Relaxed structures: amorphous SiO2/HfO2 with an oxide layer of 75% Al and 25% Bi

Each slab has the added oxide between SiO2 below and HfO2 above. Learned potentials melted, quenched and relaxed it. DFT then relaxed only its middle, for up to 12 steps.

A slab (Al6Bi2Hf24O108Si24), relaxed in r2SCAN:
164
Lattice="10.5 0 0 0 10.5 0 0 0 29" pbc="T T F"
O 4.413 2.258 5.305
O 3.94 5.146 5.355
O 2.058 3.404 5.494
O 4.41 7.723 5.609
O 5.436 10.142 5.696
O 2.868 0.084 5.766
Si 3.628 3.621 5.839
O 1.858 6.798 5.764
O 9.622 7.086 5.813
O 0.536 1.276 6.002
O 7.02 7.79 5.971
Si 4.308 0.776 6.054
Si 3.434 6.524 6.091
O 0.703 9.109 6.183
O 10.113 3.799 6.334
Si 5.616 8.594 6.26
Si 0.883 2.815 6.423
O 7.891 5.193 6.444
Si 0.564 7.515 6.441
Si 1.424 10.497 6.502
Si 8.194 6.815 6.564
Si 8.693 3.921 7.108
O 8.135 2.381 7.156
O 3.928 3.719 7.428
O 4.317 1.161 7.645
O 3.536 6.479 7.701
O 1.507 2.741 7.939
O 5.439 8.671 7.877
O 0.491 7.145 8.037
O 1.609 0.13 8.124
O 8.406 7.182 8.145
O 6.822 0.281 8.173
Si 7.302 1.797 8.44
Si 4.563 2.6 8.382
O 6.127 2.892 8.48
O 8.848 4.271 8.668
Si 1.221 1.483 8.926
Si 6.03 9.64 9.027
O 10.137 1.56 9.133
Si 9.74 7.282 9.084
Si 3.66 6.545 9.284
O 5.237 6.552 9.75
O 9.822 8.748 9.776
O 4.092 2.657 9.892
O 7.816 1.709 9.986
O 3.009 5.244 10.019
O 2.8 7.772 9.961
O 7.076 8.925 10.036
O 4.822 10.143 10
Si 8.822 4.69 10.224
O 9.679 6.103 10.23
O 1.878 1.564 10.405
Si 9.337 1.811 10.514
O 7.294 5.012 10.715
O 9.462 3.382 11.013
Si 3.186 2.207 11.133
Si 6.03 5.973 11.066
Si 9.969 9.375 11.27
O 9.819 0.509 11.398
Si 2.377 8.042 11.514
Si 3.257 5.073 11.612
Si 7.103 8.715 11.646
Si 4.588 10.142 11.619
O 0.92 8.746 11.733
O 4.85 5.257 11.941
O 3.961 1.085 12.008
O 2.878 3.548 11.994
O 6.608 7.205 11.955
O 8.659 8.856 12.13
O 3.538 8.997 12.104
O 2.485 6.494 12.255
O 6.04 9.783 12.29
O 0.85 4.716 13.379
Al 1.541 6.163 13.982
O 1.179 7.786 14.512
O 9.484 2.598 14.691
Al 0.289 3.701 14.687
Bi 9.031 8.162 15.119
O 2.832 5.933 15.165
O 6.763 8.46 15.316
O 6.995 0.832 15.42
O 1.555 2.935 15.734
Bi 5.525 6.689 15.726
O 0.1 5.147 15.796
O 9.436 10.121 15.789
O 4.299 1.047 15.88
O 4.133 8.36 15.975
Hf 5.562 10.091 15.966
Hf 8.611 1.591 16.137
Hf 2.117 7.917 16.329
Hf 2.335 4.677 16.678
O 8.247 6.814 16.73
O 8.137 3.862 16.821
Al 9.173 5.271 16.767
O 10.454 8.007 16.875
O 3.951 3.73 16.959
Al 0.003 9.837 17.232
Al 1.323 2.158 17.333
O 1.816 9.671 17.328
O 10.429 1.157 17.48
Hf 4.459 1.96 17.657
O 5.629 6.125 17.678
O 2.319 6.454 17.734
O 5.59 10.394 17.909
O 8.002 1.572 18.104
O 1.169 3.726 18.141
O 2.635 1.457 18.281
O 9.587 5.579 18.46
Hf 8.959 7.567 18.585
O 9.425 9.511 18.631
Hf 7.546 3.537 18.732
O 5.767 2.836 18.826
Al 0.04 4.349 19.319
O 7.165 7.957 19.299
Hf 2.288 10.198 19.451
Hf 9.245 0.95 19.643
O 9.393 3.052 19.609
Hf 5.739 6.352 19.64
O 4.466 8.003 19.632
O 1.55 8.387 19.616
Hf 5.827 9.589 19.737
Hf 2.496 6.707 19.845
O 7.336 5.14 20.021
O 4.118 0.059 20.215
O 0.636 0.42 20.201
O 4.067 5.437 20.226
O 7.548 0.076 20.289
O 0.942 5.453 20.273
O 2.374 1.504 21.905
O 5.876 1.502 21.903
O 9.376 1.502 21.903
O 2.374 6.755 21.913
O 5.874 6.753 21.907
O 9.38 6.751 21.91
O 2.377 4.229 22.105
O 5.876 4.228 22.104
O 9.379 4.226 22.103
O 2.377 9.477 22.102
O 5.878 9.476 22.1
O 9.381 9.475 22.103
Hf 0.628 0.091 22.39
Hf 4.127 0.091 22.388
Hf 7.63 0.089 22.387
Hf 0.627 5.343 22.397
Hf 4.126 5.343 22.396
Hf 7.628 5.34 22.394
Hf 2.376 2.755 23.491
Hf 5.876 2.753 23.489
Hf 9.377 2.753 23.489
Hf 2.377 8.007 23.495
Hf 5.878 8.006 23.492
Hf 9.379 8.005 23.494
O 0.624 1.459 23.862
O 4.129 1.46 23.859
O 7.627 1.461 23.857
O 0.627 3.9 23.919
O 4.126 3.901 23.919
O 7.627 3.901 23.917
O 0.625 6.71 23.871
O 4.133 6.712 23.867
O 7.625 6.712 23.862
O 0.63 9.152 23.918
O 4.126 9.153 23.915
O 7.629 9.153 23.914

A slab (Al6Bi2Hf24O108Si24), relaxed in r2SCAN:
164
Lattice="10.5 0 0 0 10.5 0 0 0 29" pbc="T T F"
O 0.461 9.756 5.33
O 0.655 1.933 5.436
O 9.621 7.134 5.526
O 3.019 0.403 5.763
O 9.746 4.379 5.83
Si 1.363 0.512 5.94
Si 9.87 8.713 6.024
O 8.379 9.39 6.014
Si 10.28 2.947 6.42
O 5.738 10.232 6.443
Si 9.252 5.818 6.473
Si 4.124 10.233 6.821
O 7.651 5.815 6.879
O 3.642 8.702 6.881
O 8.962 2.128 6.958
O 4.944 6.432 6.957
Si 7.14 9.61 7.071
O 2.16 6.698 7.42
O 0.056 8.493 7.477
O 1.25 0.537 7.556
Si 3.674 7.267 7.592
O 0.745 3.134 7.736
Si 6.43 6.566 7.671
O 6.796 8.162 7.734
O 10.139 5.967 7.83
Si 0.728 7.141 8.072
O 7.773 0.113 8.184
O 4.055 0.388 8.314
Si 8.644 1.46 8.41
Si 0.999 1.764 8.593
O 10.063 1.321 9.213
O 6.143 5.999 9.193
O 3.961 7.389 9.187
O 7.837 2.428 9.416
O 2.235 1.791 9.61
Si 3.151 0.428 9.659
O 0.934 7.396 9.664
O 2.116 9.702 9.871
Si 4.885 6.454 10.176
O 9.959 9.427 10.405
Si 0.954 8.776 10.515
O 3.7 5.463 10.687
O 4.191 0.478 10.877
Si 8.254 2.381 10.988
O 9.613 3.241 11.27
O 8.32 0.784 11.442
O 7.603 8.613 11.382
O 5.612 6.993 11.538
Si 8.798 9.72 11.478
O 7.053 3.141 11.721
O 1.645 4.052 11.665
Si 3.169 4.633 11.975
O 1.21 8.58 12.099
O 4.503 3.724 12.236
Si 0.167 3.847 12.348
Si 4.042 0.825 12.443
Si 6.904 7.513 12.395
O 2.786 1.771 12.72
Si 5.855 3.038 12.783
O 5.462 1.459 12.949
O 10.174 5.257 13.05
O 7.83 6.26 12.956
O 9.354 9.406 12.984
O 3.977 9.967 13.338
O 2.904 5.414 13.375
Si 0.458 9.161 13.445
O 0.179 2.767 13.582
O 6.447 8.28 13.754
O 0.932 0.097 13.882
Al 1.613 1.649 13.993
Si 8.944 5.712 14.047
O 6.432 3.562 14.168
Bi 7.264 10.058 14.509
O 0.527 8.078 14.597
Al 2.566 4.628 14.875
Si 3.819 10.103 14.952
O 8.897 4.4 15.104
O 2.987 0.975 15.258
O 1.714 3.105 15.315
O 8.964 6.751 15.328
O 4.088 3.972 15.442
O 2.923 8.861 15.442
Al 10.194 3.151 15.496
Bi 3.982 7.151 15.452
O 5.288 10.05 15.677
Al 5.811 3.522 15.755
O 8.829 9.408 15.818
O 9.357 1.675 15.867
O 2.211 5.97 15.951
Al 3.459 2.43 16.14
Al 10.104 8.152 16.061
O 5.185 2.073 16.537
O 6.622 4.622 16.852
O 0.031 4.255 17.131
Hf 8.64 5.451 17.083
Hf 8.964 0.336 17.342
O 0.364 9.452 17.374
O 10.3 6.936 17.507
O 4.175 7.348 17.56
O 7.088 9.637 17.577
O 2.851 2.188 17.724
O 7.343 1.599 17.829
Hf 5.573 0.387 17.851
Hf 1.61 5.583 17.939
O 7.245 6.813 17.882
O 3.621 10.097 17.899
O 3.546 4.844 18.044
O 0.066 1.496 18.068
Hf 5.43 5.768 18.245
Hf 1.786 0.407 18.269
O 8.616 4.229 18.796
Hf 10.367 3.059 19.245
Hf 7.296 8.39 19.244
O 8.994 9.597 19.19
Hf 7.101 2.903 19.323
Hf 3.505 3.205 19.342
Hf 0.045 8.282 19.251
Hf 3.73 8.525 19.281
O 1.556 4.212 19.398
O 1.837 6.95 19.421
O 5.499 4.226 19.482
O 5.485 9.504 19.485
O 5.238 1.737 19.555
O 1.822 9.454 19.625
O 5.322 7.009 19.803
O 8.929 7.122 19.842
O 1.918 1.709 19.863
O 8.81 1.911 19.908
O 0.098 2.925 21.425
O 3.595 2.926 21.422
O 7.097 2.927 21.423
O 0.1 8.178 21.419
O 3.598 8.176 21.421
O 7.1 8.178 21.42
O 0.097 0.398 21.619
O 3.597 0.399 21.616
O 7.099 0.401 21.617
O 0.095 5.65 21.619
O 3.598 5.65 21.618
O 7.096 5.649 21.617
Hf 1.847 1.513 21.907
Hf 5.348 1.514 21.905
Hf 8.849 1.515 21.908
Hf 1.847 6.763 21.903
Hf 5.347 6.765 21.904
Hf 8.845 6.763 21.905
Hf 0.096 4.177 23.009
Hf 3.597 4.177 23.007
Hf 7.095 4.177 23.007
Hf 0.097 9.425 23.006
Hf 3.597 9.428 23.005
Hf 7.098 9.428 23.005
O 1.848 0.073 23.433
O 5.347 0.073 23.429
O 8.847 0.074 23.434
O 1.847 2.882 23.38
O 5.346 2.881 23.377
O 8.848 2.883 23.38
O 1.847 5.323 23.43
O 5.346 5.323 23.432
O 8.843 5.323 23.433
O 1.847 8.132 23.374
O 5.349 8.133 23.375
O 8.847 8.132 23.376

A slab (Al6Bi2Hf24O108Si24), relaxed in r2SCAN:
164
Lattice="10.5 0 0 0 10.5 0 0 0 29" pbc="T T F"
O 3.448 8.718 5.275
O 0.634 7.739 5.43
O 6.03 9.548 5.405
O 8.596 8.468 5.763
O 4.009 0.845 5.871
O 7.993 0.663 6.036
Si 2.166 7.961 6.001
Si 4.506 9.771 5.986
O 9.42 3.087 6.155
O 9.349 5.873 6.246
O 2.666 6.396 6.227
Si 7.485 9.611 6.178
O 3.148 3.468 6.339
Si 9.773 7.464 6.319
O 10.472 0.589 6.421
Si 9.185 1.55 6.714
Si 3.411 1.947 6.934
Si 2.521 4.906 6.935
Si 9.834 4.478 6.96
O 0.948 4.583 7.109
O 1.863 9.152 7.115
Si 1.078 0.036 7.476
O 2.069 1.305 7.592
O 4.611 9.432 7.584
O 7.209 9.273 7.74
O 10.144 7.732 7.896
O 4.399 2.02 8.231
O 8.902 1.745 8.315
O 3.348 5.159 8.292
O 9.188 4.302 8.449
Si 5.838 8.989 8.538
O 0.243 10.16 8.816
O 5.655 7.423 8.927
Si 10.189 8.687 9.242
Si 9.305 2.923 9.381
Si 4.362 2.564 9.735
O 5.736 3.384 9.858
Si 3.121 5.115 9.903
O 5.735 9.848 9.862
O 8.81 8.984 10.084
O 0.134 2.458 10.209
O 3.144 3.532 10.197
O 0.633 7.971 10.318
Si 5.717 6.678 10.367
O 8.232 3.218 10.546
O 6.926 5.586 10.534
O 1.791 5.737 10.515
O 4.348 5.886 10.62
O 4.277 1.358 10.743
Si 6.847 3.966 10.831
Si 1.073 6.877 11.429
Si 5.762 9.453 11.422
O 5.941 7.806 11.529
Si 8.732 9.713 11.557
O 9.731 0.466 11.675
O 1.854 0.876 11.691
Si 0.383 1.649 11.651
O 7.181 10.09 11.894
Si 3.47 0.777 12.006
O 4.349 9.856 12.098
O 10.407 6.102 12.241
O 6.528 3.729 12.392
O 2.038 7.654 12.466
O 9.136 8.589 12.679
O 0.169 2.654 12.888
Bi 8.474 6.341 12.926
O 3.809 1.577 13.322
O 7.389 1.508 13.8
Si 6.98 3.08 13.829
Si 2.12 7.957 14.079
O 8.357 3.884 14.219
Al 10.045 3.262 14.412
O 3.197 9.109 14.391
Al 9.518 8.635 14.457
O 6.24 9.74 14.61
O 2.612 6.519 14.726
O 0.697 8.403 14.687
Al 4.203 2.254 14.823
O 5.664 3.249 14.755
O 8.573 7.183 14.803
Si 7.38 0.322 14.921
O 8.873 10.154 15.068
Al 4.601 9.649 15.209
O 0.28 4.543 15.429
O 10.41 1.91 15.546
O 2.677 2.904 15.456
Bi 5.663 6.412 15.687
O 4.499 0.83 15.912
Hf 2.17 5.01 15.875
O 7.356 1.075 16.399
Al 1.471 1.977 16.388
O 4.238 4.958 16.381
O 4.777 8.245 16.369
Hf 9.348 0.949 17.048
O 1.112 0.503 17.366
O 1.511 5.953 17.535
O 1.327 3.308 17.594
O 6.511 6.044 17.578
O 9.129 2.986 17.672
Hf 5.363 1.232 17.783
O 9.151 9.541 17.785
O 6.333 3.066 17.868
O 9.295 6.524 17.901
O 6.255 9.857 17.947
Hf 10.197 4.687 17.959
O 3.888 2.625 18.325
Hf 4.9 4.563 18.315
O 4.145 6.554 18.382
Hf 4.734 8.503 18.434
O 3.769 10.413 18.405
Al 9.783 8.087 18.478
O 8.709 1.092 19.135
Hf 1.942 10.059 19.124
Hf 7.716 2.899 19.298
Hf 7.598 6.346 19.319
Hf 2.389 6.467 19.329
Hf 2.224 3.067 19.386
O 0.772 8.275 19.37
Hf 7.629 9.887 19.379
O 8.739 4.668 19.497
O 3.126 8.374 19.632
O 0.857 4.704 19.739
O 3.4 4.689 19.71
O 6.229 1.213 19.771
O 6.128 8.101 19.814
O 8.601 8.105 19.782
O 1.264 1.285 19.875
O 6.221 4.765 19.857
O 2.079 2.974 21.458
O 7.329 2.964 21.459
O 2.082 6.462 21.453
O 7.331 6.466 21.456
O 2.081 9.965 21.457
O 7.332 9.96 21.459
O 10.052 2.968 21.649
O 4.806 6.463 21.649
O 10.055 6.466 21.646
O 4.806 9.963 21.649
O 4.804 2.963 21.652
O 10.057 9.969 21.652
Hf 0.67 1.219 21.942
Hf 5.92 1.213 21.943
Hf 0.672 4.717 21.939
Hf 5.921 4.715 21.942
Hf 0.672 8.215 21.937
Hf 5.924 8.213 21.942
Hf 3.335 2.965 23.041
Hf 8.586 2.966 23.042
Hf 3.337 6.463 23.038
Hf 8.589 6.464 23.039
Hf 3.337 9.962 23.04
Hf 8.587 9.963 23.041
O 2.043 1.221 23.411
O 7.293 1.214 23.412
O 2.044 4.721 23.415
O 7.295 4.718 23.412
O 2.045 8.214 23.409
O 7.296 8.215 23.416
O 4.483 1.212 23.465
O 9.733 1.217 23.467
O 4.486 4.714 23.466
O 9.736 4.716 23.465
O 4.486 8.213 23.466
O 9.737 8.214 23.462

A slab (Al6Bi2Hf24O108Si24), relaxed in r2SCAN:
164
Lattice="10.5 0 0 0 10.5 0 0 0 29" pbc="T T F"
O 0.962 0.732 5.447
O 6.463 9.793 5.394
O 8.982 10.395 5.455
O 8.366 7.775 5.632
O 3.79 0.089 5.676
O 9.45 2.54 5.696
O 7.145 3.904 5.775
O 9.337 5.275 6.005
Si 7.912 9.303 5.973
Si 9.97 1.032 6.055
O 4.889 5.607 6.078
O 4.597 8.189 6.122
Si 5.062 9.721 6.232
Si 2.286 0.317 6.311
O 4.737 3.018 6.318
Si 8.681 3.822 6.343
Si 5.747 4.28 6.51
Si 9.066 6.73 6.687
Si 4.341 6.861 6.983
O 0.046 7.358 7.017
O 1.889 9.407 7.023
O 2.49 1.681 7.185
O 2.732 6.909 7.328
Si 3.699 2.698 7.508
Si 1.471 7.931 7.58
O 7.829 9.237 7.607
O 9.979 0.842 7.671
O 5.452 10.163 7.771
O 8.011 6.479 7.946
O 8.748 3.639 7.963
O 3.157 4.156 8.048
O 6.177 4.528 8.06
O 5.326 6.929 8.293
O 4.516 2.015 8.726
O 0.675 4.201 8.687
Si 6.609 5.971 8.667
Si 6.807 9.943 8.661
O 7.675 0.714 9.188
Si 9.326 0.759 9.152
Si 9.75 3.671 9.236
O 1.309 8.181 9.153
Si 2.138 4.221 9.293
O 9.726 2.173 9.871
O 6.356 8.961 9.852
O 9.886 9.941 9.878
O 2.414 2.84 10.138
O 2.489 5.481 10.222
O 6.872 5.827 10.214
Si 4.003 2.511 10.269
Si 0.319 8.674 10.323
O 9.458 4.679 10.481
O 9.866 7.375 10.613
O 4.575 4.051 10.828
O 4.556 6.959 10.782
Si 5.463 8.288 11.023
Si 3.817 5.584 11.165
Si 9.762 5.993 11.426
O 4.284 1.469 11.452
O 1.217 9.141 11.544
O 4.395 9.381 11.54
Bi 6.91 4.048 11.618
O 6.547 8.045 12.197
O 8.418 5.99 12.348
Si 4.293 0.175 12.49
O 0.39 5.788 12.541
O 3.346 5.663 12.69
O 6.037 5.512 12.849
Si 7.099 6.725 12.918
Al 1.433 9.182 13.222
O 2.868 10.437 13.339
O 5.495 0.324 13.511
O 7.252 3.139 13.544
O 10.078 8.34 13.566
Al 0.248 6.71 14.021
O 1.951 7.573 13.969
Si 3.148 6.415 14.101
O 8.318 10.434 14.225
O 7.456 7.274 14.412
O 0.616 10.281 14.515
Si 9.6 9.555 14.57
O 4.492 6.981 14.744
Al 6.646 0.113 14.784
O 2.399 5.319 15.04
O 3.572 2.257 15.185
Hf 2.446 0.651 15.317
O 9.894 6.153 15.428
Al 5.984 7.541 15.369
Bi 7.878 3.156 15.453
O 6.026 9.24 15.788
O 6.646 1.421 15.998
O 9.356 8.867 16.028
Hf 2.6 3.695 16.113
O 1.226 2.087 16.227
Al 8.615 7.133 16.174
O 3.307 9.792 16.32
O 6.841 6.678 16.67
O 6.236 3.847 16.754
Al 5.815 2.177 17.438
O 3.921 4.158 17.585
Hf 4.941 9.478 17.56
O 9.317 0.631 17.677
O 9.404 3.892 17.74
O 1.384 4.179 17.705
O 4.466 1.033 17.828
O 9.317 7.259 17.813
O 4.444 7.452 17.789
Hf 5.521 5.575 17.855
Hf 0.184 2.164 18.049
Hf 10.316 9.187 17.983
O 1.325 7.782 18.193
O 1.317 0.16 18.264
Hf 0.133 5.809 18.269
O 6.612 9.898 18.566
O 6.982 2.235 18.795
O 6.769 5.257 19.201
Hf 8.052 0.5 19.297
Hf 2.985 0.806 19.335
Hf 2.979 7.393 19.303
O 1.631 2.368 19.439
Hf 8.181 3.929 19.357
Hf 2.81 4.074 19.376
O 3.784 9.356 19.529
O 1.693 5.786 19.624
O 4.202 5.729 19.695
O 9.469 9.465 19.721
O 9.419 2.213 19.803
O 9.542 5.45 19.822
O 4.097 2.442 19.875
O 8.23 0.542 21.436
O 8.23 4.038 21.437
O 2.98 7.524 21.45
O 8.232 7.536 21.434
O 2.977 0.536 21.451
O 2.978 4.026 21.457
O 0.255 0.538 21.646
O 5.501 0.538 21.634
O 0.256 4.036 21.649
O 5.503 4.036 21.64
O 0.258 7.539 21.641
O 5.504 7.534 21.63
Hf 4.383 2.286 21.936
Hf 9.639 2.288 21.928
Hf 4.385 5.784 21.935
Hf 9.641 5.788 21.924
Hf 4.387 9.284 21.927
Hf 9.642 9.288 21.925
Hf 1.723 0.534 23.037
Hf 6.971 0.539 23.019
Hf 1.721 4.033 23.041
Hf 6.974 4.039 23.021
Hf 1.722 7.533 23.035
Hf 6.974 7.538 23.016
O 3.014 2.279 23.415
O 8.261 2.292 23.393
O 3.013 5.783 23.41
O 8.262 5.792 23.388
O 3.014 9.28 23.398
O 5.823 9.288 23.449
O 8.261 9.289 23.386
O 0.571 2.285 23.465
O 5.822 2.288 23.456
O 0.57 5.788 23.462
O 5.823 5.791 23.456
O 0.571 9.286 23.463

A slab (Al6Bi2Hf24O108Si24), relaxed in r2SCAN:
164
Lattice="10.5 0 0 0 10.5 0 0 0 29" pbc="T T F"
O 3.967 4.629 5.227
O 3.258 1.998 5.462
O 1.226 3.705 5.518
O 4.621 7.228 5.56
Si 2.859 3.557 5.822
O 6.643 5.344 5.89
Si 5.016 5.669 5.974
O 6.356 9.007 6.224
O 9.648 1.973 6.291
O 9.304 4.615 6.27
O 8.404 7.239 6.328
O 3.869 9.921 6.279
Si 10.417 3.417 6.501
Si 4.815 8.59 6.494
O 8.76 9.915 6.452
Si 3.644 0.997 6.709
Si 8.084 5.656 6.655
Si 7.81 8.662 6.856
Si 8.967 0.831 7.239
O 5.014 1.647 7.298
O 2.965 3.715 7.434
O 4.716 5.544 7.552
O 7.546 1.38 7.798
O 2.458 1.23 7.851
O 0.539 3.223 8.02
O 4.599 8.04 8.023
O 2.336 6.853 8.207
O 8.011 5.58 8.283
Si 6.07 1.26 8.445
Si 2.073 2.758 8.386
Si 3.93 6.607 8.45
O 9.85 0.458 8.534
O 7.625 8.585 8.49
O 5.637 10.237 8.813
O 10.43 6.488 9.007
O 0.984 8.976 9.099
Si 1.243 7.391 9.28
Si 9.056 5.763 9.559
Si 6.592 9.196 9.592
Si 0.178 10.241 9.679
O 5.953 2.139 9.782
O 2.372 3.218 9.868
O 4.119 6.091 9.965
O 9.356 4.329 10.298
O 1.083 0.872 10.378
O 5.839 8.055 10.472
O 8.536 6.752 10.702
O 7.243 10.143 10.732
O 1.969 7.304 10.773
O 9.674 9.759 10.871
O 8.777 1.813 11.015
Si 5.837 2.818 11.23
Si 3.194 6.353 11.246
O 4.436 3.58 11.315
Si 2.83 3.537 11.366
Si 8.53 0.279 11.464
Si 8.697 3.393 11.469
O 7.1 3.787 11.463
O 3.198 0.196 11.675
Si 1.775 0.897 11.845
O 2.481 5.045 11.855
Si 5.742 7.954 12.081
Al 8.785 7.507 12.194
O 2.024 2.47 12.277
O 4.317 6.937 12.39
O 5.772 1.83 12.546
O 7.139 7.585 12.789
O 5.24 9.28 12.787
O 9.316 3.549 12.948
O 0.948 0.157 13.017
O 10.183 7.932 13.016
O 8.423 0.15 13.054
Al 3.717 10.005 13.149
O 2.663 8.664 13.74
Al 0.841 9.021 13.715
Si 4.952 2.077 13.936
O 4.066 3.399 14.044
Al 3.681 7.287 14.182
O 4.12 0.74 14.312
Bi 6.982 10.262 14.596
Bi 9.844 2.417 14.73
O 2.895 5.971 14.908
O 5.123 7.696 15.053
O 6.08 2.106 15.159
O 0.443 9.096 15.411
Hf 3.063 4.166 15.571
O 7.036 5.845 15.611
O 8.634 0.394 15.755
O 1.131 3.518 15.856
O 7.58 8.364 15.888
Si 6.383 7.255 15.951
O 8.694 3.52 16.063
Hf 9.404 9.18 16.499
Al 5.228 1.541 16.623
O 4.868 4.787 16.733
Hf 7.086 4.294 16.82
O 3.722 2.406 16.852
O 5.572 10.38 16.953
O 5.722 7.313 17.518
O 2.634 4.878 17.633
Al 3.97 6.18 17.687
O 10.247 7.614 17.774
O 3.099 7.707 17.817
O 6.094 2.57 17.892
Hf 0.87 3.646 17.905
O 10.297 10.105 17.992
O 2.892 10.184 18.078
Hf 4.644 9.122 18.231
O 10.214 2.171 18.312
O 7.508 5.308 18.44
Hf 4.158 3.603 18.506
Hf 1.346 8.879 18.454
O 10.459 4.908 19.025
O 2.284 2.756 19.15
O 4.688 5.422 19.21
O 7.892 10.477 19.173
Hf 9.882 6.667 19.503
O 4.842 0.088 19.638
Hf 9.676 0.829 19.563
Hf 6.56 1.335 19.605
Hf 6.381 6.557 19.607
Hf 2.959 0.929 19.698
O 5.045 8.015 19.94
O 1.193 0.025 19.974
O 8.132 7.537 20.047
O 8.19 2.367 20.139
O 4.689 2.527 20.111
O 1 7.773 20.054
O 2.941 1.307 21.723
O 6.438 1.309 21.721
O 9.936 1.307 21.718
O 2.94 6.557 21.721
O 6.434 6.558 21.723
O 9.939 6.556 21.719
O 2.942 3.834 21.914
O 6.435 3.835 21.916
O 9.94 3.832 21.914
O 2.941 9.084 21.915
O 6.437 9.086 21.913
O 9.938 9.084 21.914
Hf 1.191 2.718 22.201
Hf 4.688 2.717 22.206
Hf 8.187 2.719 22.203
Hf 1.189 7.97 22.2
Hf 4.689 7.967 22.204
Hf 8.188 7.97 22.203
Hf 2.941 0.053 23.306
Hf 6.439 0.055 23.305
Hf 9.94 0.057 23.303
Hf 2.941 5.304 23.305
Hf 6.438 5.303 23.307
Hf 9.94 5.304 23.302
O 1.185 1.35 23.675
O 4.692 1.348 23.681
O 8.191 1.348 23.678
O 1.192 4.156 23.729
O 4.687 4.154 23.736
O 8.188 4.154 23.729
O 1.186 6.598 23.672
O 4.689 6.597 23.679
O 8.19 6.595 23.673
O 1.191 9.408 23.727
O 4.69 9.405 23.732
O 8.188 9.406 23.729

A slab (Al6Bi2Hf24O108Si24), relaxed in r2SCAN:
164
Lattice="10.5 0 0 0 10.5 0 0 0 29" pbc="T T F"
O 2.502 4.258 5.193
O 5.231 5.897 5.415
O 10.445 3.09 5.612
Si 3.899 4.96 5.843
O 7.493 2.953 6.037
O 7.966 6.501 6.072
Si 1.437 3.488 6.206
O 4.702 3.563 6.17
Si 9.06 3.06 6.552
Si 6.396 6.218 6.559
O 0.376 6.528 6.585
O 3.147 6.063 6.816
O 2.119 2.193 6.87
Si 6.14 3.351 6.92
Si 9.309 6.097 6.955
O 9.16 4.525 7.197
O 5.918 7.503 7.415
O 6.425 4.864 7.497
Si 1.668 5.991 7.506
O 9.197 1.808 7.585
O 1.319 4.409 7.566
O 5.834 2.175 7.989
O 3.481 0.656 8.235
O 5.696 10.062 8.154
Si 2.323 1.757 8.423
O 9.209 6.753 8.403
Si 6.169 8.598 8.575
Si 5.029 0.92 8.654
O 7.749 8.847 8.766
O 0.892 1.212 8.944
O 1.892 6.64 8.985
Si 9.854 1.72 9.068
Si 8.903 7.943 9.412
O 2.829 2.87 9.473
O 9.74 3.177 9.745
O 10.145 8.858 9.911
O 5.511 8.193 9.981
O 9.152 0.702 10.138
O 5.137 1.034 10.264
O 7.939 4.862 10.502
O 0.07 5.547 10.475
Si 1.581 6.124 10.487
Si 9.465 4.419 10.695
O 8.295 7.279 10.749
O 5.922 3.436 10.847
O 2.633 4.977 10.939
Si 2.59 3.345 11.017
Si 9.863 10.026 11.038
O 5.569 5.995 11.303
Si 5.221 2.119 11.45
Si 6.595 4.763 11.404
O 1.635 7.388 11.478
Si 5.426 7.602 11.473
O 1.213 2.888 11.664
O 3.755 2.648 11.918
O 0.501 0.074 12.001
O 4.073 8.175 12.109
Si 8.189 7.826 12.246
O 8.887 9.297 12.207
O 9.52 4.169 12.371
O 6.604 8.072 12.518
O 6.054 1.527 12.68
Si 2.612 7.797 12.71
O 7.06 4.637 12.983
Al 0.45 3.284 13.149
O 8.746 6.636 13.242
Si 8.558 5.014 13.517
O 2.039 9.044 13.548
O 2.855 6.49 13.596
O 1.248 4.489 14.04
Hf 0.422 10.353 14.026
O 10.297 1.971 14.096
Al 6.294 1.754 14.339
Si 2.152 5.596 14.733
O 9.033 4.338 14.873
O 9.823 8.987 14.877
Bi 3.903 10.068 14.945
O 4.802 2.471 15.129
O 6.239 0.236 15.331
O 4.466 8.117 15.376
O 1.79 0.074 15.528
O 7.462 2.397 15.465
O 3.418 4.848 15.476
Al 9.252 2.619 15.614
O 1.32 6.591 15.715
Bi 7.298 8.659 15.681
Si 3.644 3.33 15.968
O 2.226 2.626 16.154
O 8.701 6.657 16.156
O 9.916 1.008 16.267
Hf 10.38 7.765 16.406
Al 1.18 1.331 16.598
Hf 5.951 1.736 16.994
Al 4.609 7.494 16.979
O 4.375 0.37 17.06
O 9.913 3.465 17.301
O 4.42 3.26 17.412
O 6.186 8.156 17.427
O 8.463 9.074 17.395
Hf 8.91 5.247 17.577
O 0.523 9.127 17.802
O 7.663 1.196 17.929
O 7.126 4.037 17.925
O 4.603 6.023 17.968
O 3.61 8.463 18.047
Hf 9.477 0.196 18.213
O 10.32 6.597 18.218
O 0.786 1.3 18.31
Al 6.11 5.484 18.842
O 7.707 6.348 18.77
Hf 4.006 10.339 18.964
O 5.571 1.701 19.107
Hf 0.282 2.961 19.348
Hf 7.236 8.223 19.29
O 2.979 1.399 19.442
Hf 3.892 3.071 19.418
Hf 7.508 2.669 19.453
Hf 0.662 7.995 19.484
Hf 3.784 7.316 19.69
O 9.253 1.591 19.769
O 2.073 3.904 19.801
O 9.145 4.153 19.799
O 2.015 6.59 19.822
O 9.162 9.176 19.842
O 5.63 9.483 19.882
O 5.67 4.149 19.964
O 5.742 6.86 20.015
O 2.35 9.261 19.96
O 0.423 2.936 21.559
O 3.921 2.936 21.559
O 7.423 2.939 21.558
O 0.424 8.187 21.561
O 3.922 8.187 21.562
O 7.426 8.188 21.561
O 0.427 0.212 21.755
O 3.926 0.212 21.755
O 7.427 0.214 21.752
O 0.429 5.464 21.756
O 3.928 5.463 21.755
O 7.428 5.465 21.753
Hf 2.177 4.348 22.045
Hf 5.678 4.35 22.043
Hf 9.178 4.35 22.043
Hf 2.176 9.599 22.047
Hf 5.677 9.6 22.044
Hf 9.176 9.6 22.045
Hf 0.427 1.685 23.143
Hf 3.928 1.685 23.143
Hf 7.428 1.686 23.141
Hf 0.429 6.935 23.145
Hf 3.929 6.933 23.145
Hf 7.429 6.934 23.144
O 2.174 2.978 23.518
O 5.674 2.979 23.514
O 9.174 2.979 23.514
O 2.174 8.228 23.52
O 5.675 8.229 23.517
O 9.177 8.229 23.518
O 2.178 0.537 23.569
O 5.679 0.538 23.568
O 9.177 0.538 23.569
O 2.18 5.787 23.57
O 5.68 5.788 23.569
O 9.178 5.788 23.569
